Relaxed structures from a DFT study of Bi on Cl's site in free-standing monolayer BiOCl

They can include metastable forms and reference structures, such as a clean host or a free molecule. Learned potentials proposed many of the starting structures, and made any amorphous part.

A slab (Bi51Cl49O50, charge -1, net moment 1 μB), relaxed in HSE06:
150
Lattice="19.2772 0 0 0 19.2772 0 0 0 21" pbc="T T F"
Cl 7.753 0.048 7.421
Cl 11.566 0.021 7.443
Cl 15.38 0.048 7.421
Cl 11.566 3.883 7.444
Cl 11.566 7.713 7.439
Cl 7.702 11.547 7.445
Cl 11.566 11.538 7.434
Cl 15.43 11.547 7.445
Cl 0.013 15.369 7.444
Cl 3.842 15.369 7.444
Cl 7.736 15.389 7.449
Cl 11.566 15.409 7.434
Cl 15.397 15.388 7.449
Cl 3.873 0.027 7.513
Cl 19.259 0.027 7.513
Cl 0.046 3.846 7.514
Cl 3.808 3.846 7.514
Cl 7.708 3.882 7.461
Cl 15.425 3.881 7.461
Cl 0.019 7.696 7.474
Cl 3.836 7.696 7.474
Cl 7.689 7.703 7.453
Cl 15.443 7.703 7.453
Cl 0.005 11.557 7.467
Cl 3.851 11.557 7.467
Bi 5.803 1.888 8.907
Bi 9.638 1.921 8.852
Bi 13.495 1.921 8.852
Bi 17.33 1.888 8.907
Bi 1.928 5.793 8.894
Bi 5.798 5.785 8.882
Bi 9.645 5.79 8.858
Bi 13.487 5.79 8.858
Bi 17.335 5.785 8.882
Bi 9.64 9.644 8.858
Bi 13.493 9.644 8.858
Bi 1.928 9.658 8.881
Bi 5.782 9.652 8.872
Bi 17.351 9.652 8.872
Bi 1.928 13.531 8.874
Bi 5.788 13.511 8.866
Bi 9.637 13.494 8.851
Bi 13.496 13.494 8.851
Bi 17.344 13.511 8.866
Bi 9.629 17.338 8.852
Bi 13.504 17.338 8.852
Bi 5.73 17.387 8.909
Bi 17.403 17.388 8.909
Bi 1.928 1.952 8.952
Bi 1.928 17.367 8.967
O 5.909 0.005 10.074
O 9.642 0 10.097
O 13.491 0 10.097
O 17.224 0.005 10.074
O 11.566 1.935 10.116
O 7.74 1.96 10.133
O 15.393 1.96 10.133
O 9.649 3.877 10.116
O 13.483 3.877 10.116
O 7.718 5.794 10.125
O 11.566 5.804 10.112
O 15.415 5.794 10.125
O 1.928 7.724 10.146
O 5.781 7.714 10.133
O 9.634 7.719 10.12
O 13.498 7.72 10.12
O 17.352 7.714 10.133
O -0.001 9.646 10.134
O 3.856 9.646 10.134
O 7.706 9.637 10.118
O 11.566 9.633 10.105
O 15.426 9.637 10.118
O 1.928 11.576 10.137
O 5.786 11.57 10.123
O 9.64 11.553 10.112
O 13.492 11.553 10.112
O 17.347 11.57 10.123
O 3.868 13.506 10.132
O 7.727 13.48 10.113
O 11.566 13.474 10.11
O 15.406 13.479 10.113
O 19.265 13.506 10.131
O 5.813 15.403 10.146
O 9.656 15.408 10.1
O 13.476 15.408 10.1
O 17.32 15.403 10.146
O 3.864 17.251 10.101
O 7.74 17.32 10.132
O 11.566 17.346 10.104
O 15.393 17.32 10.132
O 19.268 17.251 10.101
O 3.876 1.95 10.214
O 19.257 1.951 10.214
O 1.928 3.853 10.199
O 5.8 3.875 10.159
O 17.333 3.875 10.159
O 0 5.795 10.15
O 3.855 5.795 10.15
O 1.928 15.409 10.166
O 1.927 0.025 10.255
Bi 3.9 3.917 11.413
Bi 7.747 3.863 11.379
Bi 11.566 3.851 11.377
Bi 15.386 3.863 11.379
Bi 19.232 3.917 11.413
Bi 3.86 7.748 11.393
Bi 7.719 7.727 11.379
Bi 11.566 7.716 11.373
Bi 15.414 7.727 11.379
Bi 19.273 7.748 11.393
Bi 0.002 11.602 11.389
Bi 3.854 11.602 11.389
Bi 7.713 11.578 11.374
Bi 11.566 11.572 11.368
Bi 15.42 11.578 11.374
Bi 7.722 15.426 11.387
Bi 11.566 15.421 11.362
Bi 15.411 15.427 11.387
Bi 3.886 15.455 11.377
Bi 19.247 15.456 11.377
Bi 7.703 19.253 11.363
Bi 11.567 19.273 11.357
Bi 15.43 19.253 11.364
Bi 0.132 0.223 11.663
Bi 3.724 0.222 11.664
Cl 5.852 1.914 12.826
Cl 17.28 1.914 12.827
Cl 9.677 1.957 12.788
Cl 13.456 1.958 12.788
Cl 1.927 5.797 12.838
Cl 5.781 5.792 12.824
Cl 9.649 5.802 12.796
Cl 13.484 5.802 12.796
Cl 17.351 5.793 12.823
Cl 1.927 9.64 12.805
Cl 5.785 9.633 12.799
Cl 9.637 9.627 12.79
Cl 13.496 9.627 12.79
Cl 17.348 9.633 12.799
Cl 1.928 13.439 12.812
Cl 5.818 13.455 12.803
Cl 9.66 13.461 12.789
Cl 13.472 13.461 12.789
Cl 17.315 13.455 12.803
Cl 5.888 17.289 12.818
Cl 9.679 17.328 12.785
Cl 13.454 17.327 12.785
Cl 17.245 17.289 12.818
Cl 1.929 17.395 12.867
Bi 1.929 1.879 13.579

A slab (Bi51Cl49O50, charge -2), relaxed in r2SCAN+rVV10:
150
Lattice="19.2536 0 0 0 19.2536 0 0 0 21" pbc="T T F"
Cl 7.739 0.008 7.49
Cl 15.367 0.007 7.49
Cl 7.735 3.845 7.491
Cl 15.368 3.845 7.49
Cl 11.554 3.858 7.499
Cl 0.009 7.735 7.489
Cl 3.846 7.734 7.49
Cl 7.712 7.712 7.5
Cl 11.552 7.706 7.482
Cl 15.392 7.714 7.499
Cl 3.858 11.552 7.499
Cl 7.706 11.551 7.483
Cl 11.552 11.552 7.474
Cl 15.4 11.552 7.482
Cl 19.252 11.552 7.498
Cl 0.009 15.367 7.488
Cl 3.847 15.369 7.49
Cl 7.714 15.391 7.5
Cl 11.553 15.398 7.483
Cl 15.391 15.39 7.5
Cl 11.554 19.249 7.499
Cl 0.027 0.026 7.563
Cl 3.828 0.027 7.563
Cl 0.028 3.824 7.562
Cl 3.826 3.825 7.562
Bi 9.624 1.925 8.915
Bi 13.485 1.925 8.915
Bi 9.621 5.779 8.908
Bi 13.489 5.779 8.907
Bi 1.926 9.624 8.914
Bi 5.78 9.62 8.907
Bi 9.627 9.626 8.898
Bi 13.48 9.626 8.897
Bi 17.326 9.62 8.907
Bi 1.927 13.485 8.915
Bi 5.78 13.488 8.908
Bi 9.627 13.479 8.898
Bi 13.479 13.479 8.898
Bi 17.327 13.488 8.907
Bi 9.619 17.326 8.908
Bi 13.488 17.325 8.908
Bi 1.924 1.926 8.998
Bi 5.789 1.925 8.98
Bi 17.318 1.926 8.985
Bi 5.738 5.736 8.967
Bi 17.372 5.735 8.968
Bi 1.927 5.789 8.98
Bi 1.925 17.319 8.985
Bi 5.734 17.37 8.969
Bi 17.372 17.371 8.969
O 5.855 0.006 10.177
O 17.25 0.004 10.176
O 7.738 1.927 10.203
O 11.554 1.926 10.181
O 15.37 1.926 10.205
O 5.851 3.845 10.18
O 17.253 3.847 10.178
O 9.632 3.863 10.171
O 13.476 3.864 10.171
O 3.846 5.85 10.179
O 7.716 5.796 10.191
O 11.554 5.787 10.168
O 15.39 5.798 10.191
O 0.007 5.853 10.176
O 1.927 7.736 10.202
O 5.797 7.715 10.191
O 9.634 7.711 10.165
O 13.473 7.713 10.165
O 17.309 7.716 10.19
O 3.864 9.631 10.17
O 7.712 9.633 10.165
O 11.553 9.632 10.158
O 15.395 9.634 10.164
O 19.244 9.631 10.169
O 1.927 11.553 10.18
O 5.787 11.553 10.168
O 9.632 11.552 10.159
O 13.473 11.552 10.158
O 17.321 11.553 10.167
O 3.864 13.475 10.171
O 7.713 13.471 10.165
O 11.553 13.472 10.159
O 15.394 13.47 10.164
O 19.243 13.476 10.17
O 1.928 15.369 10.205
O 5.798 15.389 10.192
O 9.634 15.393 10.165
O 13.472 15.392 10.165
O 17.308 15.388 10.192
O 0.005 17.248 10.175
O 3.848 17.252 10.178
O 7.717 17.308 10.191
O 11.554 17.319 10.168
O 15.389 17.307 10.192
O 9.632 19.242 10.17
O 13.476 19.242 10.171
O 3.865 1.927 10.272
O 19.242 1.927 10.275
O 1.927 3.864 10.273
O 1.926 19.242 10.276
Bi 7.701 3.869 11.438
Bi 11.555 3.853 11.438
Bi 15.408 3.87 11.438
Bi 3.871 7.701 11.437
Bi 7.711 7.709 11.444
Bi 11.555 7.703 11.427
Bi 15.399 7.709 11.444
Bi 19.238 7.7 11.437
Bi 3.854 11.554 11.437
Bi 7.704 11.553 11.428
Bi 11.553 11.552 11.422
Bi 15.402 11.553 11.427
Bi 19.252 11.554 11.436
Bi 3.869 15.408 11.439
Bi 7.709 15.397 11.445
Bi 11.554 15.401 11.428
Bi 15.397 15.395 11.445
Bi 19.236 15.41 11.439
Bi 7.698 19.236 11.438
Bi 15.408 19.235 11.438
Bi 11.554 19.251 11.437
Bi 0.123 0.125 11.676
Bi 3.736 0.121 11.666
Bi 0.122 3.738 11.668
Bi 3.742 3.741 11.656
Cl 5.83 1.924 12.892
Cl 9.671 1.927 12.859
Cl 13.436 1.927 12.859
Cl 17.28 1.924 12.893
Cl 1.923 5.827 12.891
Cl 5.834 5.834 12.889
Cl 9.656 5.804 12.858
Cl 13.448 5.806 12.858
Cl 17.267 5.839 12.888
Cl 9.643 9.642 12.851
Cl 13.463 9.643 12.851
Cl 1.926 9.668 12.858
Cl 5.804 9.655 12.858
Cl 17.302 9.657 12.857
Cl 1.928 13.434 12.859
Cl 5.805 13.447 12.858
Cl 17.301 13.445 12.858
Cl 9.643 13.46 12.852
Cl 13.462 13.46 12.852
Cl 1.926 17.276 12.892
Cl 5.841 17.269 12.888
Cl 9.658 17.301 12.858
Cl 13.448 17.299 12.859
Cl 17.267 17.263 12.889
Bi 1.928 1.927 13.526

A slab (Bi51Cl49O50, charge +2, net moment 2 μB), relaxed in HSE06:
150
Lattice="19.2772 0 0 0 19.2772 0 0 0 21" pbc="T T F"
Cl 0.025 0.001 6.337
Cl 3.862 0.007 6.319
Cl 7.719 0.01 6.296
Cl 11.617 0.013 6.299
Cl 15.478 0.011 6.326
Cl 3.862 3.849 6.319
Cl 7.719 3.846 6.296
Cl 11.617 3.844 6.299
Cl 15.479 3.845 6.326
Cl 0.025 3.856 6.337
Cl 0.025 7.674 6.304
Cl 3.871 7.683 6.29
Cl 7.731 7.695 6.276
Cl 11.606 7.695 6.281
Cl 15.467 7.68 6.29
Cl 0.028 11.566 6.286
Cl 3.877 11.566 6.283
Cl 7.739 11.566 6.28
Cl 11.599 11.566 6.282
Cl 15.456 11.566 6.284
Cl 7.731 15.438 6.276
Cl 11.606 15.438 6.281
Cl 0.026 15.459 6.304
Cl 3.871 15.45 6.29
Cl 15.467 15.453 6.29
Bi 5.842 5.811 7.635
Bi 13.499 5.802 7.649
Bi 5.842 17.321 7.635
Bi 13.499 17.331 7.649
Bi 1.943 1.928 7.716
Bi 5.795 1.928 7.664
Bi 9.666 1.928 7.656
Bi 13.532 1.928 7.672
Bi 17.391 1.928 7.716
Bi 1.972 5.786 7.654
Bi 9.669 5.787 7.656
Bi 17.351 5.801 7.651
Bi 1.959 9.642 7.653
Bi 5.817 9.647 7.652
Bi 9.668 9.645 7.653
Bi 13.516 9.646 7.655
Bi 17.375 9.645 7.654
Bi 1.959 13.491 7.652
Bi 5.817 13.486 7.652
Bi 9.668 13.488 7.653
Bi 13.516 13.487 7.655
Bi 17.375 13.488 7.654
Bi 1.972 17.347 7.654
Bi 9.669 17.346 7.656
Bi 17.352 17.331 7.651
O 9.668 0.004 8.924
O 7.733 1.928 8.924
O 11.599 1.928 8.928
O 5.806 3.865 8.93
O 9.668 3.852 8.924
O 13.526 3.86 8.94
O 0.025 5.783 8.944
O 3.896 5.778 8.93
O 7.742 5.782 8.916
O 11.593 5.781 8.922
O 15.441 5.779 8.935
O 1.958 7.71 8.925
O 5.813 7.714 8.914
O 9.668 7.711 8.915
O 13.522 7.713 8.919
O 17.376 7.713 8.926
O 0.029 9.641 8.92
O 3.884 9.641 8.917
O 7.741 9.639 8.914
O 11.594 9.639 8.916
O 15.45 9.641 8.919
O 1.956 11.567 8.915
O 5.813 11.567 8.914
O 9.668 11.567 8.913
O 13.521 11.567 8.917
O 17.379 11.567 8.918
O 0.029 13.492 8.92
O 3.884 13.492 8.916
O 7.741 13.494 8.914
O 11.594 13.494 8.916
O 15.45 13.492 8.919
O 1.958 15.423 8.925
O 5.813 15.419 8.914
O 9.668 15.422 8.915
O 13.522 15.42 8.919
O 17.376 15.42 8.926
O 0.025 17.35 8.944
O 3.896 17.355 8.929
O 7.742 17.351 8.916
O 11.593 17.352 8.922
O 15.442 17.354 8.935
O 5.806 19.268 8.93
O 13.526 19.273 8.939
O 1.945 -0.001 8.98
O 0.031 1.928 9.032
O 3.865 1.928 8.971
O 15.47 1.928 8.979
O 1.945 3.857 8.98
O 17.39 3.859 8.985
O 17.39 19.274 8.984
Bi 7.76 0.003 10.186
Bi 11.576 0 10.187
Bi 3.97 3.929 10.157
Bi 7.76 3.852 10.186
Bi 11.576 3.855 10.187
Bi 15.381 3.908 10.177
Bi 0.011 3.977 10.151
Bi 3.884 7.738 10.182
Bi 7.743 7.718 10.173
Bi 11.589 7.719 10.177
Bi 15.447 7.736 10.182
Bi 0.03 7.754 10.193
Bi 0.029 11.567 10.176
Bi 3.887 11.567 10.176
Bi 7.742 11.567 10.178
Bi 11.592 11.567 10.18
Bi 15.446 11.567 10.178
Bi 0.03 15.379 10.193
Bi 3.885 15.394 10.182
Bi 7.743 15.415 10.172
Bi 11.589 15.414 10.176
Bi 15.447 15.397 10.182
Bi 0.011 19.156 10.151
Bi 3.97 19.203 10.157
Bi 15.382 19.225 10.177
Cl 5.813 1.928 11.588
Cl 9.661 1.928 11.571
Cl 13.519 1.928 11.608
Cl 1.952 5.788 11.602
Cl 5.796 5.765 11.568
Cl 9.665 5.773 11.562
Cl 13.534 5.77 11.58
Cl 17.392 5.795 11.603
Cl 1.955 9.633 11.565
Cl 5.807 9.637 11.555
Cl 9.667 9.637 11.554
Cl 13.526 9.638 11.559
Cl 17.383 9.636 11.566
Cl 1.955 13.5 11.564
Cl 5.807 13.496 11.555
Cl 9.667 13.496 11.553
Cl 13.526 13.495 11.559
Cl 17.383 13.497 11.566
Cl 1.952 17.345 11.602
Cl 17.392 17.338 11.604
Cl 5.796 17.368 11.568
Cl 9.665 17.36 11.562
Cl 13.533 17.363 11.58
Cl 17.395 1.926 12.184
Bi 16.938 1.91 14.724

A slab (Bi51Cl49O50, charge +2), relaxed in HSE06:
150
Lattice="19.2772 0 0 0 19.2772 0 0 0 21" pbc="T T F"
Cl 0.012 0.015 7.168
Cl 3.863 0.013 7.187
Cl 7.706 0.016 7.185
Cl 11.552 0.011 7.184
Cl 15.429 0.014 7.165
Cl 0.01 3.866 7.187
Cl 3.868 3.87 7.204
Cl 7.695 3.863 7.195
Cl 11.552 3.861 7.184
Cl 15.44 3.867 7.176
Cl 0.013 7.708 7.185
Cl 3.862 7.696 7.195
Cl 7.687 7.689 7.187
Cl 11.56 7.704 7.17
Cl 15.444 7.707 7.182
Cl 0.01 11.553 7.184
Cl 3.86 11.554 7.184
Cl 7.702 11.562 7.17
Cl 11.566 11.567 7.177
Cl 15.432 11.562 7.171
Cl 0.012 15.43 7.165
Cl 3.865 15.443 7.176
Cl 7.704 15.446 7.182
Cl 11.56 15.434 7.171
Cl 15.428 15.429 7.174
Bi 1.94 1.94 8.526
Bi 5.815 1.91 8.548
Bi 13.493 1.928 8.546
Bi 17.329 1.909 8.512
Bi 1.909 5.815 8.549
Bi 5.79 5.792 8.539
Bi 9.672 5.809 8.528
Bi 13.498 5.789 8.543
Bi 17.348 5.791 8.541
Bi 13.495 9.649 8.549
Bi 5.808 9.673 8.528
Bi 9.651 9.652 8.548
Bi 17.327 9.67 8.532
Bi 1.926 13.495 8.545
Bi 5.788 13.499 8.543
Bi 9.648 13.497 8.549
Bi 13.497 13.498 8.549
Bi 17.346 13.498 8.547
Bi 1.908 17.329 8.512
Bi 5.79 17.349 8.541
Bi 9.669 17.329 8.533
Bi 13.496 17.348 8.547
Bi 17.342 17.344 8.537
Bi 9.635 1.929 8.554
Bi 1.926 9.636 8.554
O 1.927 0.009 9.792
O 5.784 0.015 9.841
O 13.499 0.005 9.81
O 17.349 0.006 9.798
O 0.007 1.929 9.792
O 3.861 1.933 9.839
O 7.705 1.929 9.84
O 11.566 1.933 9.814
O 15.427 1.93 9.804
O 5.789 3.839 9.839
O 17.347 3.849 9.802
O 1.931 3.864 9.839
O 9.638 3.871 9.818
O 13.5 3.86 9.81
O 0.013 5.785 9.841
O 3.837 5.791 9.839
O 7.72 5.782 9.818
O 11.572 5.788 9.806
O 15.428 5.787 9.81
O 1.927 7.706 9.84
O 5.781 7.721 9.818
O 9.643 7.716 9.809
O 13.497 7.715 9.811
O 17.36 7.724 9.817
O 3.87 9.639 9.818
O 7.714 9.644 9.809
O 11.569 9.642 9.811
O 15.423 9.643 9.809
O 19.271 9.639 9.819
O 1.932 11.568 9.814
O 5.786 11.573 9.806
O 9.641 11.571 9.811
O 13.497 11.571 9.811
O 17.351 11.573 9.809
O 0.004 13.5 9.81
O 3.858 13.501 9.81
O 7.713 13.498 9.81
O 11.569 13.499 9.811
O 15.424 13.498 9.81
O 1.928 15.429 9.803
O 5.785 15.43 9.81
O 9.641 15.424 9.809
O 13.497 15.426 9.81
O 17.354 15.426 9.807
O 3.847 17.349 9.801
O 0.004 17.351 9.798
O 7.722 17.361 9.817
O 11.571 17.352 9.809
O 15.425 17.355 9.807
O 9.637 19.272 9.819
Bi -0.002 0 11.042
Bi 19.21 3.826 11.019
Bi 3.883 3.884 10.984
Bi 7.795 3.928 11.048
Bi 3.926 7.797 11.048
Bi 19.214 7.785 11.043
Bi 3.824 19.212 11.019
Bi 7.784 19.216 11.043
Bi 11.593 0.007 11.081
Bi 11.591 3.854 11.078
Bi 15.41 3.865 11.066
Bi 7.733 7.735 11.079
Bi 11.575 7.72 11.067
Bi 15.405 7.716 11.076
Bi 0.005 11.594 11.081
Bi 3.851 11.593 11.077
Bi 7.718 11.576 11.067
Bi 11.572 11.574 11.074
Bi 15.421 11.576 11.071
Bi 3.864 15.411 11.066
Bi 7.715 15.407 11.076
Bi 11.574 15.423 11.071
Bi 15.422 15.424 11.072
Bi 19.273 15.427 11.061
Bi 15.426 19.275 11.061
Cl 13.49 1.937 12.449
Cl 13.504 5.779 12.448
Cl 9.63 9.632 12.448
Cl 13.499 9.633 12.446
Cl 1.935 13.492 12.449
Cl 5.777 13.507 12.448
Cl 9.631 13.501 12.446
Cl 13.498 13.5 12.445
Cl 17.361 13.5 12.446
Cl 13.498 17.363 12.446
Cl 17.369 17.37 12.444
Cl 9.65 1.937 12.462
Cl 17.403 1.928 12.498
Cl 5.778 5.779 12.465
Cl 9.616 5.77 12.455
Cl 17.356 5.762 12.454
Cl 5.768 9.617 12.455
Cl 17.37 9.624 12.453
Cl 1.935 9.652 12.462
Cl 1.926 17.405 12.497
Cl 5.76 17.358 12.453
Cl 9.621 17.372 12.453
Cl 4.55 1.901 13.434
Cl 1.9 4.547 13.436
Bi 2.015 2.013 13.835

A slab (Bi51Cl49O50, charge +1, net moment 3 μB), relaxed in HSE06:
150
Lattice="19.2772 0 0 0 19.2772 0 0 0 21" pbc="T T F"
Cl 0 0 7.189
Cl 3.853 0.001 7.19
Cl 7.695 0.006 7.182
Cl 11.566 0.006 7.175
Cl 15.439 0.003 7.179
Cl 0.001 3.852 7.19
Cl 3.854 3.854 7.191
Cl 7.694 3.852 7.183
Cl 11.568 3.855 7.176
Cl 15.44 3.851 7.18
Cl 0.006 7.695 7.182
Cl 3.852 7.694 7.183
Cl 7.702 7.702 7.172
Cl 11.567 7.709 7.177
Cl 15.434 7.705 7.172
Cl 0.005 11.566 7.175
Cl 3.855 11.568 7.176
Cl 7.708 11.567 7.177
Cl 11.566 11.565 7.177
Cl 15.426 11.565 7.176
Cl 0.003 15.438 7.179
Cl 3.851 15.44 7.18
Cl 7.705 15.434 7.171
Cl 11.565 15.426 7.176
Cl 15.43 15.43 7.17
Bi 5.809 5.809 8.544
Bi 17.331 5.809 8.543
Bi 5.809 17.331 8.543
Bi 17.333 17.333 8.54
Bi 1.934 1.934 8.578
Bi 5.783 1.933 8.562
Bi 9.644 1.928 8.557
Bi 13.496 1.931 8.556
Bi 17.36 1.934 8.557
Bi 1.932 5.783 8.562
Bi 9.647 5.788 8.56
Bi 13.491 5.787 8.559
Bi 1.928 9.644 8.558
Bi 5.788 9.647 8.56
Bi 9.645 9.645 8.56
Bi 13.493 9.645 8.56
Bi 17.348 9.647 8.559
Bi 1.931 13.497 8.556
Bi 5.787 13.491 8.559
Bi 9.645 13.494 8.56
Bi 13.495 13.495 8.56
Bi 17.351 13.494 8.558
Bi 9.647 17.348 8.558
Bi 1.934 17.36 8.557
Bi 13.494 17.351 8.558
O 1.93 0.011 9.847
O 9.642 0.005 9.82
O 13.496 0.003 9.819
O 0.011 1.93 9.847
O 7.708 1.93 9.823
O 11.569 1.93 9.817
O 15.428 1.929 9.821
O 5.781 3.864 9.826
O 9.642 3.856 9.821
O 13.496 3.857 9.819
O 17.354 3.864 9.824
O 3.864 5.782 9.826
O 7.715 5.785 9.819
O 11.569 5.784 9.82
O 15.423 5.786 9.817
O 19.272 5.781 9.825
O 1.93 7.708 9.823
O 5.785 7.714 9.819
O 9.64 7.713 9.82
O 13.496 7.713 9.82
O 17.352 7.715 9.818
O 0.004 9.642 9.821
O 3.856 9.641 9.821
O 7.712 9.64 9.82
O 11.568 9.64 9.82
O 15.424 9.64 9.819
O 1.93 11.569 9.817
O 5.784 11.569 9.82
O 9.64 11.568 9.82
O 13.496 11.568 9.82
O 17.353 11.568 9.82
O 0.003 13.495 9.819
O 3.857 13.496 9.819
O 7.713 13.496 9.82
O 11.568 13.495 9.82
O 15.423 13.496 9.819
O 1.929 15.428 9.821
O 5.786 15.423 9.818
O 9.64 15.424 9.819
O 13.496 15.423 9.819
O 17.351 15.422 9.816
O 3.864 17.354 9.823
O 7.715 17.352 9.818
O 11.568 17.353 9.82
O 15.422 17.351 9.816
O 19.272 17.355 9.823
O 5.781 19.272 9.825
O 17.355 19.272 9.823
O 3.848 1.93 9.851
O 1.93 3.848 9.851
Bi 3.913 3.913 11.048
Bi 19.226 3.913 11.046
Bi 3.913 19.227 11.045
Bi 19.228 19.228 11.041
Bi 7.735 0.003 11.082
Bi 11.57 0.001 11.078
Bi 15.407 0.006 11.08
Bi 7.734 3.857 11.083
Bi 11.569 3.857 11.078
Bi 15.407 3.858 11.081
Bi 0.003 7.734 11.082
Bi 3.857 7.734 11.083
Bi 7.718 7.718 11.076
Bi 11.569 7.716 11.08
Bi 15.418 7.718 11.075
Bi 0.001 11.571 11.078
Bi 3.856 11.57 11.078
Bi 7.716 11.569 11.08
Bi 11.57 11.57 11.082
Bi 15.423 11.571 11.079
Bi 0.006 15.408 11.08
Bi 3.858 15.407 11.081
Bi 7.718 15.418 11.074
Bi 11.571 15.423 11.079
Bi 15.423 15.423 11.073
Cl 5.793 1.929 12.498
Cl 9.635 1.93 12.469
Cl 13.502 1.929 12.468
Cl 17.346 1.931 12.496
Cl 1.929 5.792 12.498
Cl 5.766 5.766 12.474
Cl 9.636 5.777 12.467
Cl 13.5 5.779 12.466
Cl 17.369 5.765 12.472
Cl 1.931 9.635 12.469
Cl 5.777 9.635 12.467
Cl 9.637 9.637 12.465
Cl 13.496 9.636 12.464
Cl 17.36 9.637 12.466
Cl 1.929 13.501 12.469
Cl 5.779 13.501 12.466
Cl 9.637 13.496 12.464
Cl 13.494 13.494 12.463
Cl 17.356 13.496 12.466
Cl 1.931 17.346 12.496
Cl 5.765 17.369 12.472
Cl 9.637 17.36 12.466
Cl 13.496 17.356 12.465
Cl 17.366 17.366 12.47
Bi 1.947 1.949 13.83

A slab (Bi51Cl49O50, charge +1, net moment 1 μB), relaxed in HSE06:
150
Lattice="19.2772 0 0 0 19.2772 0 0 0 21" pbc="T T F"
Cl 0.009 0.009 7.189
Cl 3.86 0.008 7.206
Cl 7.705 0.008 7.209
Cl 11.549 0.008 7.21
Cl 15.423 0.006 7.189
Cl 0.006 3.86 7.206
Cl 3.864 3.864 7.221
Cl 7.693 3.861 7.219
Cl 11.549 3.857 7.21
Cl 15.433 3.861 7.2
Cl 0.008 7.705 7.209
Cl 3.861 7.692 7.22
Cl 7.683 7.685 7.213
Cl 11.557 7.7 7.198
Cl 15.439 7.706 7.208
Cl 0.01 11.549 7.211
Cl 3.855 11.549 7.211
Cl 7.698 11.558 7.199
Cl 11.562 11.563 7.206
Cl 15.43 11.559 7.199
Cl 0.008 15.424 7.19
Cl 3.863 15.436 7.201
Cl 7.702 15.44 7.208
Cl 11.557 15.429 7.199
Cl 15.424 15.423 7.201
Bi 17.326 1.908 8.545
Bi 1.906 17.328 8.546
Bi 1.939 1.939 8.56
Bi 5.811 1.909 8.582
Bi 9.634 1.925 8.593
Bi 13.491 1.925 8.584
Bi 1.909 5.812 8.582
Bi 5.79 5.79 8.576
Bi 9.669 5.805 8.57
Bi 13.496 5.786 8.583
Bi 17.348 5.79 8.577
Bi 1.925 9.636 8.594
Bi 9.649 9.649 8.591
Bi 13.494 9.645 8.59
Bi 5.806 9.669 8.571
Bi 17.325 9.666 8.573
Bi 1.923 13.493 8.586
Bi 5.786 13.496 8.585
Bi 9.646 13.493 8.591
Bi 13.494 13.495 8.591
Bi 17.344 13.495 8.588
Bi 5.79 17.345 8.576
Bi 9.666 17.326 8.572
Bi 13.494 17.345 8.586
Bi 17.338 17.34 8.572
O 1.928 0.005 9.82
O 13.497 0.002 9.846
O 17.347 0.002 9.828
O 0.003 1.927 9.818
O 11.563 1.929 9.85
O 15.426 1.926 9.837
O 17.345 3.844 9.831
O 13.498 3.856 9.847
O 11.569 5.783 9.844
O 15.426 5.782 9.846
O 9.64 7.711 9.847
O 13.494 7.71 9.848
O 7.711 9.64 9.847
O 11.566 9.638 9.85
O 15.421 9.64 9.846
O 5.781 11.569 9.845
O 9.637 11.567 9.85
O 13.495 11.567 9.85
O 17.351 11.569 9.847
O 0.003 13.498 9.848
O 3.855 13.499 9.85
O 7.709 13.495 9.849
O 11.566 13.495 9.849
O 15.423 13.495 9.848
O 1.927 15.429 9.839
O 5.781 15.427 9.846
O 9.638 15.421 9.847
O 13.494 15.422 9.848
O 17.353 15.424 9.843
O 0.002 17.349 9.829
O 3.845 17.347 9.833
O 11.568 17.35 9.846
O 15.423 17.352 9.843
O 5.78 0.01 9.869
O 3.863 1.932 9.868
O 7.698 1.926 9.873
O 5.784 3.835 9.87
O 1.931 3.862 9.87
O 9.634 3.866 9.855
O 0.009 5.78 9.868
O 3.836 5.782 9.87
O 7.716 5.777 9.854
O 1.926 7.697 9.874
O 5.777 7.716 9.854
O 17.357 7.719 9.851
O 3.865 9.633 9.856
O 19.27 9.633 9.856
O 1.929 11.564 9.851
O 7.719 17.358 9.851
O 9.633 19.27 9.854
Bi 19.208 3.821 11.045
Bi 3.882 3.881 11.014
Bi 3.825 19.205 11.045
Bi 11.589 0.003 11.114
Bi 7.79 3.922 11.081
Bi 11.589 3.85 11.112
Bi 15.408 3.862 11.097
Bi 7.731 7.73 11.114
Bi 11.573 7.716 11.102
Bi 15.405 7.711 11.11
Bi 3.921 7.79 11.082
Bi 19.215 7.778 11.075
Bi 0.001 11.59 11.115
Bi 3.85 11.589 11.113
Bi 7.716 11.573 11.103
Bi 11.571 11.571 11.111
Bi 15.419 11.572 11.106
Bi 3.861 15.408 11.099
Bi 7.712 15.405 11.11
Bi 11.571 15.42 11.105
Bi 15.42 15.422 11.106
Bi 19.27 15.425 11.093
Bi 7.778 19.215 11.074
Bi 15.422 19.272 11.092
Bi 19.268 19.271 11.065
Cl 9.642 1.932 12.508
Cl 13.489 1.932 12.494
Cl 17.414 1.923 12.545
Cl 5.774 5.773 12.51
Cl 9.611 5.763 12.501
Cl 13.504 5.773 12.494
Cl 17.352 5.76 12.496
Cl 1.932 9.637 12.51
Cl 5.762 9.611 12.501
Cl 9.626 9.627 12.496
Cl 13.497 9.629 12.493
Cl 17.37 9.617 12.497
Cl 1.933 13.49 12.496
Cl 5.771 13.504 12.495
Cl 9.627 13.497 12.494
Cl 13.496 13.496 12.492
Cl 17.363 13.497 12.492
Cl 1.925 17.425 12.547
Cl 5.759 17.359 12.497
Cl 9.617 17.37 12.497
Cl 13.497 17.361 12.491
Cl 17.368 17.369 12.487
Cl 4.517 1.89 13.506
Cl 1.88 4.537 13.489
Bi 1.971 1.991 13.811
